Relaxed structures from a DFT study of the Ga vacancy at the As core of the 30° Shockley partial in GaAs (F-43m)

They can include metastable forms and reference structures, such as a clean host or a free molecule. Learned potentials proposed many of the starting structures, and made any amorphous part.

The defect in the dipole's cell (As288Ga287, charge -3), relaxed in r2SCAN:
575
Lattice="21.4436 -19.6645 0.9696 20.3312 19.6645 -0.8532 0 0 16.0337" pbc="T T T"
As 12.49 9.402 -0.357
Ga 28.723 10.248 -0.287
As 17.192 6.132 -0.183
As 24.151 6.126 -0.152
Ga 19.509 6.941 -0.151
Ga 26.457 6.948 -0.205
As 19.486 9.393 -0.163
As 26.428 9.396 -0.209
Ga 14.822 10.212 -0.232
Ga 21.801 10.21 -0.157
As 14.853 12.675 -0.205
As 21.91 2.853 -0.071
Ga 17.245 3.679 -0.118
Ga 24.214 3.675 -0.097
As 21.804 12.657 -0.122
Ga 17.186 13.488 -0.131
Ga 24.114 13.486 -0.147
As 24.137 15.92 -0.077
Ga 15.207 0.412 0.035
Ga 22.018 0.401 0.045
As 17.253 15.943 -0.046
Ga 19.59 16.777 -0.017
As 12.976 -0.447 0.112
Ga 26.858 -2.857 0.238
Ga 12.961 -2.9 0.268
As 29.293 -6.938 0.404
As 31.64 -3.583 0.395
Ga 10.722 -6.267 0.462
Ga 31.62 -6.068 0.497
As 10.735 -3.868 0.477
As 8.389 -6.991 0.598
Ga 6.081 -2.827 0.682
Ga 33.999 -2.806 0.862
As 6.282 -0.449 1.041
Ga 4.039 0.353 0.961
As 41.229 -0.426 1.105
Ga 38.946 0.408 1.163
As 4.277 2.829 1.236
As 34.161 -0.363 1.28
Ga 6.683 3.557 1.447
As 6.659 6.07 1.411
Ga 34.493 3.751 1.506
As 34.53 6.193 1.535
As 9.406 -0.455 1.649
Ga 8.979 6.915 1.575
Ga 11.324 10.253 1.62
As 11.407 2.787 1.72
As 32.191 2.998 1.674
As 13.684 6.127 1.725
Ga 29.909 7.008 1.671
As 29.891 9.444 1.691
Ga 13.696 3.661 1.798
Ga 27.678 3.686 1.85
As 27.623 6.14 1.79
Ga 16.004 6.942 1.805
As 15.998 9.402 1.786
As 22.964 9.395 1.843
Ga 18.322 10.215 1.838
Ga 25.273 10.224 1.804
As 25.274 12.668 1.834
As 18.426 2.858 1.911
As 25.381 2.859 1.91
Ga 20.736 3.672 1.92
As 20.678 6.125 1.862
Ga 22.989 6.944 1.853
As 18.34 12.67 1.875
Ga 20.662 13.493 1.894
As 23.216 -0.419 2.047
As 30.041 -0.405 1.954
Ga 11.659 0.313 2.015
Ga 25.515 0.406 2.009
As 20.718 15.944 1.977
Ga 23.042 16.789 1.961
As 16.266 -0.411 2.106
Ga 18.56 0.407 2.067
As 18.741 -16.791 2.212
Ga 21.065 -15.972 2.188
As 21.04 -3.687 2.189
Ga 16.389 -2.863 2.21
Ga 23.351 -2.871 2.193
As 21.12 -13.511 2.259
Ga 16.505 -12.669 2.313
Ga 23.451 -12.705 2.28
As 16.505 -10.218 2.333
As 23.459 -10.24 2.298
Ga 18.816 -9.407 2.293
Ga 25.784 -9.423 2.344
As 18.789 -6.954 2.272
As 25.769 -6.961 2.311
Ga 14.146 -6.141 2.344
Ga 21.101 -6.141 2.259
As 14.099 -3.692 2.293
As 28.05 -3.677 2.286
Ga 9.507 -2.824 2.345
Ga 30.371 -2.819 2.321
Ga 28.093 -6.136 2.381
Ga 32.17 0.657 2.375
As 30.45 -10.263 2.488
Ga 11.874 -9.421 2.463
As 11.853 -6.983 2.486
As 32.791 -6.932 2.536
Ga 7.238 -6.125 2.612
As 7.229 -3.704 2.658
Ga 35.133 -6.148 2.757
As 35.19 -3.689 2.843
Ga 37.55 -2.889 2.937
As 2.869 -0.422 2.981
Ga 0.594 0.405 3.035
As 37.79 -0.435 3.148
Ga 35.511 0.368 3.244
As 7.833 2.583 3.401
As 35.621 2.858 3.46
Ga 10.048 3.594 3.601
As 10.181 6.088 3.601
Ga 33.382 6.997 3.559
Ga 31.085 3.853 3.689
As 31.052 6.266 3.677
Ga 12.486 6.942 3.7
As 12.5 9.419 3.652
Ga 28.737 10.248 3.714
As 14.911 2.856 3.844
As 28.841 2.866 3.841
As 17.183 6.124 3.826
Ga 26.464 6.959 3.799
As 19.488 9.394 3.844
As 26.434 9.407 3.795
Ga 14.825 10.228 3.777
Ga 21.805 10.218 3.85
As 14.849 12.691 3.807
As 21.914 2.855 3.933
Ga 17.231 3.667 3.894
Ga 24.215 3.676 3.909
As 24.159 6.129 3.854
Ga 19.503 6.939 3.858
As 21.82 12.671 3.884
Ga 17.181 13.494 3.882
Ga 24.136 13.512 3.852
As 24.199 15.956 3.928
Ga 22.054 0.404 4.042
Ga 28.912 0.385 3.979
As 17.237 15.948 3.975
Ga 19.571 16.778 3.993
As 19.762 -0.417 4.061
As 26.626 -0.419 4.057
Ga 15.016 0.408 4.074
As 22.208 -16.793 4.182
Ga 17.589 -15.967 4.233
Ga 24.563 -15.999 4.203
As 17.571 -3.688 4.209
As 24.529 -3.693 4.221
Ga 19.871 -2.87 4.182
As 12.701 -0.429 4.162
As 17.648 -13.507 4.299
As 24.607 -13.524 4.281
Ga 19.964 -12.692 4.269
Ga 26.944 -12.704 4.347
As 19.972 -10.231 4.294
Ga 15.351 -9.405 4.347
Ga 22.292 -9.419 4.295
As 15.324 -6.959 4.331
As 22.268 -6.961 4.273
Ga 17.627 -6.14 4.276
Ga 24.588 -6.148 4.299
Ga 12.904 -2.869 4.287
Ga 26.846 -2.865 4.254
As 13.05 -10.233 4.431
As 26.956 -10.232 4.361
As 29.298 -6.932 4.412
As 10.593 -3.617 4.44
As 31.658 -3.58 4.4
Ga 29.288 -9.411 4.465
Ga 10.653 -6.09 4.465
Ga 31.628 -6.065 4.502
As 8.378 -6.976 4.592
As 6.49 -0.307 4.637
Ga 6.159 -2.738 4.717
Ga 34.041 -2.842 4.854
Ga 32.256 0.653 4.858
Ga 4.187 0.372 4.966
As 41.162 -0.423 5.126
Ga 38.879 0.412 5.202
As 4.296 2.863 5.226
Ga 6.679 3.691 5.224
As 34.378 -0.428 5.274
As 6.651 6.155 5.401
Ga 34.515 3.755 5.484
As 34.54 6.195 5.541
As 32.23 2.978 5.637
Ga 8.989 6.932 5.557
Ga 11.327 10.261 5.627
As 11.365 2.796 5.697
As 13.672 6.112 5.734
Ga 29.905 7.016 5.707
As 29.89 9.45 5.707
Ga 13.69 3.64 5.815
Ga 27.67 3.689 5.827
As 27.618 6.144 5.797
Ga 15.997 6.933 5.814
As 15.995 9.395 5.791
As 22.961 9.392 5.849
Ga 18.32 10.21 5.845
Ga 25.271 10.213 5.811
As 25.26 12.656 5.844
As 30.242 -0.348 5.947
As 18.432 2.857 5.914
As 25.374 2.858 5.919
Ga 20.74 3.671 5.926
As 20.679 6.124 5.868
Ga 22.991 6.941 5.857
As 18.343 12.666 5.879
Ga 20.665 13.492 5.895
Ga 23.042 16.791 5.938
As 16.289 -0.42 6.045
Ga 18.578 0.405 6.036
Ga 25.479 0.405 6.046
As 20.72 15.945 5.976
As 23.191 -0.422 6.073
As 18.726 -16.788 6.224
Ga 21.053 -15.969 6.19
As 21.038 -3.689 6.202
Ga 16.395 -2.87 6.2
Ga 23.348 -2.874 6.204
Ga 11.584 0.39 6.241
As 21.116 -13.508 6.266
Ga 16.512 -12.667 6.318
Ga 23.446 -12.695 6.276
As 16.508 -10.217 6.343
As 23.459 -10.231 6.304
Ga 18.819 -9.408 6.302
As 18.789 -6.954 6.284
As 25.777 -6.951 6.319
Ga 14.153 -6.154 6.336
Ga 21.101 -6.143 6.27
As 14.106 -3.706 6.265
As 28.073 -3.657 6.29
Ga 30.399 -2.782 6.32
Ga 11.874 -9.424 6.431
Ga 25.786 -9.415 6.352
As 11.854 -6.985 6.412
Ga 28.105 -6.122 6.388
As 30.454 -10.25 6.499
As 32.79 -6.926 6.549
Ga 7.228 -6.175 6.619
Ga 9.511 -2.979 6.592
As 7.209 -3.744 6.679
Ga 35.129 -6.143 6.778
As 35.175 -3.683 6.88
As 2.864 -0.411 6.915
Ga 7.241 0.396 6.862
Ga 37.529 -2.876 6.958
Ga 0.589 0.416 7
As 9.464 -0.59 7.235
As 37.707 -0.416 7.202
Ga 35.415 0.446 7.334
As 7.742 2.827 7.312
As 35.604 2.904 7.481
Ga 10.118 3.573 7.627
As 10.149 6.069 7.608
Ga 33.376 7 7.562
Ga 31.087 3.733 7.674
As 31.073 6.184 7.674
Ga 12.475 6.923 7.707
As 12.49 9.404 7.658
Ga 28.724 10.239 7.723
As 14.94 2.851 7.848
As 28.814 2.889 7.839
As 17.192 6.131 7.833
Ga 26.457 6.944 7.81
As 26.428 9.393 7.805
Ga 14.823 10.213 7.784
As 14.853 12.676 7.812
Ga 28.998 0.444 7.912
As 21.911 2.852 7.944
Ga 17.248 3.677 7.898
Ga 24.214 3.674 7.918
As 24.151 6.125 7.864
Ga 19.51 6.942 7.866
As 19.488 9.396 7.853
Ga 21.805 10.213 7.859
As 21.808 12.665 7.894
Ga 17.186 13.489 7.885
Ga 24.121 13.49 7.862
As 24.14 15.937 7.935
As 26.698 -0.408 8.032
As 17.25 15.944 7.972
Ga 19.586 16.778 7.997
As 12.947 -0.455 8.128
As 19.721 -0.417 8.075
Ga 15.193 0.409 8.056
Ga 22.02 0.399 8.059
As 22.207 -16.786 8.181
Ga 17.589 -15.961 8.248
Ga 24.555 -15.972 8.176
As 17.557 -3.687 8.217
As 24.54 -3.686 8.227
Ga 19.86 -2.869 8.191
As 17.647 -13.502 8.311
As 24.599 -13.507 8.285
Ga 19.964 -12.69 8.278
As 19.976 -10.231 8.303
Ga 22.295 -9.418 8.305
As 15.312 -6.96 8.34
As 22.275 -6.959 8.281
Ga 17.618 -6.14 8.285
Ga 24.595 -6.143 8.307
Ga 12.975 -2.913 8.286
Ga 26.859 -2.857 8.255
Ga 26.934 -12.693 8.356
As 13.03 -10.216 8.434
As 26.953 -10.225 8.376
Ga 15.341 -9.41 8.355
As 29.293 -6.932 8.424
As 31.64 -3.581 8.413
Ga 29.286 -9.41 8.475
Ga 10.727 -6.29 8.47
Ga 31.621 -6.064 8.514
As 10.745 -3.886 8.462
As 8.389 -6.997 8.597
Ga 6.11 -2.89 8.72
Ga 33.998 -2.804 8.878
As 6.143 -0.423 8.885
Ga 3.901 0.424 8.989
As 41.216 -0.423 9.121
Ga 38.934 0.41 9.182
As 4.227 2.874 9.236
As 34.16 -0.361 9.295
Ga 6.6 3.664 9.303
As 6.638 6.133 9.41
Ga 34.493 3.751 9.522
As 34.53 6.193 9.55
Ga 8.983 6.916 9.578
Ga 11.324 10.249 9.636
As 11.419 2.804 9.702
As 32.191 2.999 9.692
As 13.683 6.125 9.739
Ga 29.911 7.002 9.685
As 29.894 9.437 9.702
As 9.566 -0.619 9.765
Ga 13.73 3.663 9.815
As 27.623 6.138 9.805
Ga 16.007 6.941 9.822
As 15.997 9.4 9.802
Ga 25.273 10.21 9.819
As 25.266 12.656 9.849
As 18.43 2.856 9.925
As 25.381 2.858 9.926
Ga 20.739 3.671 9.936
Ga 27.678 3.683 9.866
As 20.678 6.124 9.878
Ga 22.99 6.941 9.869
As 22.962 9.392 9.859
Ga 18.322 10.213 9.855
As 18.339 12.669 9.892
Ga 20.662 13.49 9.91
As 30.04 -0.404 9.972
Ga 25.517 0.405 10.024
As 20.711 15.943 9.993
Ga 23.034 16.774 9.974
As 16.275 -0.417 10.114
As 23.218 -0.42 10.062
Ga 11.753 0.386 10.072
Ga 18.568 0.406 10.078
As 18.737 -16.789 10.23
Ga 21.058 -15.967 10.198
As 21.042 -3.689 10.205
Ga 16.403 -2.87 10.223
Ga 23.353 -2.873 10.209
As 21.115 -13.507 10.277
Ga 16.506 -12.67 10.329
Ga 23.442 -12.697 10.291
As 16.506 -10.22 10.349
As 23.455 -10.234 10.317
Ga 18.818 -9.41 10.309
As 18.791 -6.956 10.287
As 25.767 -6.957 10.333
Ga 21.103 -6.143 10.276
As 14.114 -3.705 10.304
As 28.049 -3.676 10.304
Ga 30.37 -2.818 10.339
Ga 25.78 -9.417 10.367
Ga 14.156 -6.156 10.357
Ga 28.093 -6.135 10.401
Ga 9.553 -3.006 10.403
Ga 32.168 0.658 10.392
As 30.448 -10.263 10.507
Ga 11.88 -9.437 10.473
As 11.864 -7 10.492
As 32.79 -6.934 10.554
Ga 7.24 -6.192 10.624
As 7.248 -3.756 10.674
Ga 35.131 -6.15 10.774
Ga 7.478 0.4 10.781
As 35.186 -3.691 10.86
Ga 37.544 -2.889 10.954
As 2.826 -0.428 11.001
Ga 0.549 0.411 11.06
As 37.783 -0.435 11.166
Ga 35.505 0.369 11.262
As 7.795 2.815 11.315
As 35.62 2.859 11.478
Ga 10.169 3.566 11.643
As 10.16 6.061 11.619
Ga 33.382 6.995 11.576
Ga 31.085 3.853 11.706
As 31.051 6.267 11.695
Ga 12.484 6.921 11.72
As 12.49 9.401 11.669
Ga 28.74 10.229 11.729
As 17.186 6.124 11.843
Ga 26.465 6.954 11.816
As 26.434 9.401 11.813
Ga 14.82 10.217 11.794
As 14.843 12.682 11.823
As 14.924 2.852 11.863
As 28.841 2.866 11.859
Ga 17.244 3.668 11.91
Ga 24.216 3.674 11.925
As 24.159 6.127 11.871
Ga 19.506 6.939 11.875
As 19.488 9.394 11.861
Ga 21.806 10.214 11.868
As 21.818 12.667 11.902
Ga 17.176 13.488 11.899
Ga 24.136 13.492 11.875
As 24.184 15.942 11.946
Ga 28.91 0.385 11.996
As 21.915 2.854 11.95
As 17.23 15.943 11.99
Ga 19.563 16.774 12.012
As 19.768 -0.419 12.073
As 26.624 -0.419 12.074
Ga 15.054 0.404 12.089
Ga 22.058 0.403 12.056
As 22.193 -16.789 12.201
Ga 24.536 -15.974 12.224
As 17.575 -3.691 12.227
As 24.528 -3.692 12.24
Ga 19.874 -2.871 12.199
As 12.742 -0.441 12.186
Ga 17.588 -15.966 12.253
As 17.646 -13.506 12.319
As 24.594 -13.511 12.303
Ga 19.962 -12.691 12.29
As 19.97 -10.231 12.313
Ga 22.29 -9.42 12.318
As 15.328 -6.964 12.349
As 22.267 -6.961 12.293
Ga 17.63 -6.143 12.292
Ga 24.587 -6.148 12.322
Ga 12.936 -2.889 12.299
Ga 26.845 -2.864 12.272
Ga 26.932 -12.707 12.38
As 13.051 -10.236 12.45
As 26.954 -10.236 12.385
Ga 15.352 -9.41 12.364
As 29.297 -6.937 12.431
As 31.656 -3.582 12.418
Ga 29.287 -9.417 12.487
Ga 10.676 -6.144 12.486
Ga 31.626 -6.068 12.52
As 10.64 -3.677 12.488
As 8.388 -6.997 12.611
Ga 6.179 -2.901 12.737
As 6.414 -0.448 12.848
Ga 34.038 -2.844 12.872
Ga 32.254 0.653 12.877
Ga 4.095 0.389 12.97
As 41.147 -0.428 13.153
Ga 38.867 0.412 13.222
As 4.263 2.852 13.245
As 34.375 -0.429 13.293
Ga 6.628 3.633 13.353
As 6.653 6.111 13.415
Ga 34.514 3.756 13.503
As 34.538 6.197 13.561
Ga 8.99 6.907 13.596
Ga 11.323 10.249 13.646
As 11.385 2.78 13.742
As 32.229 2.979 13.655
Ga 29.904 7.016 13.726
As 29.889 9.449 13.73
Ga 13.709 3.641 13.835
Ga 27.669 3.69 13.845
As 13.672 6.11 13.755
As 27.617 6.144 13.816
Ga 15.999 6.932 13.832
As 15.994 9.393 13.808
Ga 25.271 10.207 13.83
As 18.435 2.857 13.933
As 25.373 2.859 13.937
Ga 20.742 3.672 13.943
As 20.68 6.124 13.885
Ga 22.991 6.939 13.874
As 22.961 9.388 13.868
Ga 18.32 10.208 13.863
As 25.261 12.649 13.867
As 18.341 12.663 13.896
Ga 20.663 13.488 13.915
As 30.24 -0.348 13.965
Ga 18.592 0.407 14.049
As 20.716 15.94 13.988
Ga 23.04 16.779 13.974
As 16.308 -0.42 14.063
As 23.189 -0.421 14.092
Ga 25.478 0.405 14.064
As 18.725 -16.789 14.244
Ga 21.053 -15.968 14.222
As 21.037 -3.688 14.222
Ga 16.401 -2.872 14.218
Ga 23.346 -2.872 14.223
As 21.113 -13.508 14.288
Ga 16.511 -12.666 14.338
Ga 23.443 -12.698 14.312
As 23.458 -10.234 14.327
Ga 18.817 -9.407 14.322
As 18.787 -6.953 14.304
As 25.777 -6.957 14.34
Ga 21.099 -6.142 14.289
As 14.114 -3.708 14.291
As 28.072 -3.659 14.307
Ga 30.398 -2.783 14.337
Ga 11.616 0.362 14.25
As 16.506 -10.216 14.364
Ga 25.788 -9.424 14.381
As 11.862 -6.994 14.448
Ga 14.157 -6.155 14.353
Ga 28.103 -6.124 14.406
As 30.45 -10.27 14.516
Ga 11.876 -9.431 14.454
As 32.786 -6.934 14.565
Ga 7.236 -6.202 14.642
Ga 9.53 -3.008 14.609
As 7.23 -3.782 14.724
Ga 35.126 -6.148 14.795
As 35.173 -3.688 14.896
As 2.873 -0.428 14.948
Ga 37.527 -2.878 14.977
Ga 0.598 0.408 15.014
Ga 7.308 0.35 15.042
As 9.539 -0.631 15.19
As 37.705 -0.418 15.223
Ga 35.414 0.445 15.352
As 7.761 2.794 15.378
As 35.604 2.904 15.499
As 10.152 6.057 15.637
Ga 33.374 7.003 15.584
Ga 10.141 3.555 15.687
Ga 31.086 3.735 15.692
As 31.071 6.186 15.694
Ga 12.473 6.921 15.732
Ga 28.997 0.444 15.929
As 14.939 2.854 15.874
As 28.813 2.889 15.857
As 19.719 -0.415 16.097
As 26.697 -0.407 16.05
As 22.216 -16.794 16.204
As 17.554 -3.683 16.241
As 24.539 -3.685 16.244
Ga 19.857 -2.867 16.21
Ga 17.589 -15.962 16.269
Ga 24.57 -15.995 16.252
As 17.646 -13.502 16.33
As 24.607 -13.526 16.308
Ga 19.963 -12.69 16.301
As 19.975 -10.23 16.322
Ga 22.294 -9.418 16.326
As 22.274 -6.959 16.299
Ga 17.615 -6.136 16.304
Ga 24.594 -6.143 16.324
Ga 26.952 -12.738 16.404
As 26.96 -10.256 16.394
Ga 15.338 -9.405 16.376
As 15.309 -6.955 16.364
As 13.028 -10.214 16.46
Ga 29.285 -9.418 16.494
